Relaxed surfaces of GaIr3 (P63/mmc)

Miller indices refer to the conventional cell with roughly a = 5.5 Å, c = 4.4 Å. A slab's termination, or an adsorbate's site, needn't be the most stable one. Unless it was free, the lattice is the bulk crystal's, which may come from another functional.

A (10-10) slab (4 Ga and 12 Ir atoms), relaxed in RPBE with the first 8 atoms held:
16
Lattice="4.4075 0 0 0 5.5686 0 0 0 22.3721" pbc="T T F"
Ga 3.306 0 5.908
Ir 3.306 2.784 6.112
Ir 1.102 1.334 6.646
Ir 1.102 4.235 6.646
Ir 3.306 1.386 8.332
Ir 3.306 4.183 8.332
Ga 1.102 0 9.132
Ir 1.102 2.784 9.14
Ga 3.306 2.784 10.726
Ir 3.306 0 10.769
Ir 1.102 1.427 11.473
Ir 1.102 4.141 11.473
Ir 3.306 1.444 13.202
Ir 3.306 4.124 13.202
Ir 1.102 0 13.689
Ga 1.102 2.784 13.927

A (10-10) slab with O added as an adsorbate (8 Ga, 24 Ir and 1 O atoms), relaxed in RPBE with the first 16 atoms held:
33
Lattice="4.4075 5.5686 0 -4.4075 5.5686 0 0 0 22.3721" pbc="T T F"
Ga -1.102 5.569 5.908
Ga 3.306 5.569 5.908
Ir -1.102 2.784 6.112
Ir -1.102 8.353 6.112
Ir -3.306 4.235 6.646
Ir 1.102 4.235 6.646
Ir -3.306 6.902 6.646
Ir 1.102 6.902 6.646
Ir -1.102 4.183 8.332
Ir 3.306 4.183 8.332
Ir -1.102 6.954 8.332
Ir 3.306 6.954 8.332
Ir 1.102 2.784 9.14
Ga -3.306 5.569 9.132
Ga 1.102 5.569 9.132
Ir 1.102 8.353 9.14
Ga -1.113 2.792 10.713
Ga -1.113 8.345 10.713
Ir -1.112 5.569 10.756
Ir 3.281 5.569 10.757
Ir 1.053 1.408 11.458
Ir 1.115 4.147 11.492
Ir 1.115 6.99 11.492
Ir 1.053 9.729 11.458
Ir -1.147 4.09 13.116
Ir -1.147 7.048 13.116
Ir 3.286 4.173 13.372
Ir 3.286 6.965 13.372
Ir -3.225 5.569 13.747
Ir 0.95 5.569 13.723
Ga 1.086 2.841 13.884
Ga 1.086 8.297 13.884
O 3.854 5.569 14.75

A (10-10) slab with O added as an adsorbate (8 Ga, 24 Ir and 1 O atoms), relaxed in RPBE with the first 16 atoms held:
33
Lattice="4.4075 5.5686 0 -4.4075 5.5686 0 0 0 22.3721" pbc="T T F"
Ga -1.102 5.569 5.908
Ga 3.306 5.569 5.908
Ir -1.102 2.784 6.112
Ir -1.102 8.353 6.112
Ir -3.306 4.235 6.646
Ir 1.102 4.235 6.646
Ir -3.306 6.902 6.646
Ir 1.102 6.902 6.646
Ir -1.102 4.183 8.332
Ir 3.306 4.183 8.332
Ir -1.102 6.954 8.332
Ir 3.306 6.954 8.332
Ir 1.102 2.784 9.14
Ga -3.306 5.569 9.132
Ga 1.102 5.569 9.132
Ir 1.102 8.353 9.14
Ga -1.114 2.769 10.667
Ga -1.08 8.349 10.658
Ir -1.135 5.453 10.814
Ir 3.325 5.458 10.798
Ir -3.252 6.85 11.379
Ir 1.104 6.853 11.381
Ir 1.07 4.041 11.566
Ir 1.114 9.598 11.658
Ir -1.084 1.796 13.063
Ir -1.098 7.445 13.066
Ir 3.287 4.539 13.355
Ir -1.028 4.571 13.403
Ir 1.133 5.811 13.71
Ir -3.378 5.942 13.775
Ga 1.115 3.012 13.986
Ga 1.08 8.415 14.062
O -2.428 4.511 14.848

A (10-10) slab with O added as an adsorbate (8 Ga, 24 Ir and 1 O atoms), relaxed in RPBE with the first 16 atoms held:
33
Lattice="4.4075 5.5686 0 -4.4075 5.5686 0 0 0 22.3721" pbc="T T F"
Ga -1.102 5.569 5.908
Ga 3.306 5.569 5.908
Ir -1.102 2.784 6.112
Ir -1.102 8.353 6.112
Ir -3.306 4.235 6.646
Ir 1.102 4.235 6.646
Ir -3.306 6.902 6.646
Ir 1.102 6.902 6.646
Ir -1.102 4.183 8.332
Ir 3.306 4.183 8.332
Ir -1.102 6.954 8.332
Ir 3.306 6.954 8.332
Ir 1.102 2.784 9.14
Ga -3.306 5.569 9.132
Ga 1.102 5.569 9.132
Ir 1.102 8.353 9.14
Ga -1.102 2.784 10.723
Ga -1.102 8.353 10.723
Ir -1.106 5.569 10.772
Ir 3.31 5.569 10.772
Ir 1.102 1.407 11.445
Ir 1.102 9.73 11.445
Ir 1.102 4.134 11.493
Ir 1.102 7.004 11.493
Ir -1.018 1.396 13.155
Ir -1.186 4.173 13.155
Ir -1.186 6.964 13.155
Ir -1.018 9.742 13.155
Ir 1.102 5.569 13.724
Ga 1.102 2.876 13.848
Ga 1.102 8.261 13.848
Ir -3.306 5.569 14.137
O -3.306 5.569 15.868

A (10-10) slab with CO added as an adsorbate (1 C, 8 Ga, 24 Ir and 1 O atoms), relaxed in RPBE with the first 16 atoms held:
34
Lattice="4.4075 5.5686 0 -4.4075 5.5686 0 0 0 22.3721" pbc="T T F"
Ga -1.102 5.569 5.908
Ga 3.306 5.569 5.908
Ir -1.102 2.784 6.112
Ir -1.102 8.353 6.112
Ir -3.306 4.235 6.646
Ir 1.102 4.235 6.646
Ir -3.306 6.902 6.646
Ir 1.102 6.902 6.646
Ir -1.102 4.183 8.332
Ir 3.306 4.183 8.332
Ir -1.102 6.954 8.332
Ir 3.306 6.954 8.332
Ir 1.102 2.784 9.14
Ga -3.306 5.569 9.132
Ga 1.102 5.569 9.132
Ir 1.102 8.353 9.14
Ga -1.102 2.784 10.715
Ga -1.103 8.353 10.715
Ir -1.086 5.567 10.76
Ir 3.288 5.567 10.76
Ir 1.101 1.422 11.459
Ir 1.101 4.155 11.49
Ir 1.101 6.981 11.489
Ir 1.101 9.713 11.46
Ir -1.08 1.454 13.14
Ir -1.124 4.121 13.144
Ir -1.123 7.023 13.14
Ir -1.079 9.69 13.143
Ir -3.305 5.571 13.723
Ga 1.102 2.797 13.895
Ir 1.103 5.571 13.931
Ga 1.101 8.344 13.895
C 1.12 5.574 15.781
O 1.136 5.577 16.946

A (10-10) slab with CO added as an adsorbate (1 C, 8 Ga, 24 Ir and 1 O atoms), relaxed in RPBE with the first 16 atoms held:
34
Lattice="4.4075 5.5686 0 -4.4075 5.5686 0 0 0 22.3721" pbc="T T F"
Ga -1.102 5.569 5.908
Ga 3.306 5.569 5.908
Ir -1.102 2.784 6.112
Ir -1.102 8.353 6.112
Ir -3.306 4.235 6.646
Ir 1.102 4.235 6.646
Ir -3.306 6.902 6.646
Ir 1.102 6.902 6.646
Ir -1.102 4.183 8.332
Ir 3.306 4.183 8.332
Ir -1.102 6.954 8.332
Ir 3.306 6.954 8.332
Ir 1.102 2.784 9.14
Ga -3.306 5.569 9.132
Ga 1.102 5.569 9.132
Ir 1.102 8.353 9.14
Ga -1.112 2.786 10.68
Ga -1.104 8.354 10.671
Ir -1.112 5.469 10.786
Ir 3.302 5.506 10.774
Ir -3.332 6.872 11.389
Ir 1.083 6.873 11.389
Ir 1.149 4.034 11.586
Ir 1.062 9.632 11.576
Ir -1.095 1.783 13.069
Ir -1.14 7.307 13.065
Ir -1.084 4.443 13.3
Ir 3.285 4.449 13.454
Ir 1.056 5.77 13.702
Ir -3.243 5.791 13.818
Ga 1.115 8.443 13.907
Ga 1.105 2.935 13.99
C 4.096 5.257 15.121
O 3.911 5.335 16.293

A (10-10) slab (8 Ga and 24 Ir atoms), relaxed in RPBE with the first 16 atoms held:
32
Lattice="4.4075 5.5686 0 -4.4075 5.5686 0 0 0 22.3721" pbc="T T F"
Ga -1.102 5.569 5.908
Ga 3.306 5.569 5.908
Ir -1.102 2.784 6.112
Ir -1.102 8.353 6.112
Ir -3.306 4.235 6.646
Ir 1.102 4.235 6.646
Ir -3.306 6.902 6.646
Ir 1.102 6.902 6.646
Ir -1.102 4.183 8.332
Ir 3.306 4.183 8.332
Ir -1.102 6.954 8.332
Ir 3.306 6.954 8.332
Ir 1.102 2.784 9.14
Ga -3.306 5.569 9.132
Ga 1.102 5.569 9.132
Ir 1.102 8.353 9.14
Ga -1.102 2.78 10.666
Ga -1.102 8.349 10.666
Ir -1.103 5.498 10.805
Ir 3.306 5.498 10.804
Ir -3.306 6.881 11.408
Ir 1.102 6.881 11.407
Ir 1.101 4.051 11.562
Ir 1.101 9.62 11.562
Ir -1.103 1.881 13.09
Ir -1.103 7.45 13.09
Ir -1.103 4.569 13.371
Ir 3.304 4.57 13.371
Ir -3.307 5.778 13.699
Ir 1.099 5.776 13.699
Ga 1.101 2.978 13.971
Ga 1.101 8.548 13.971
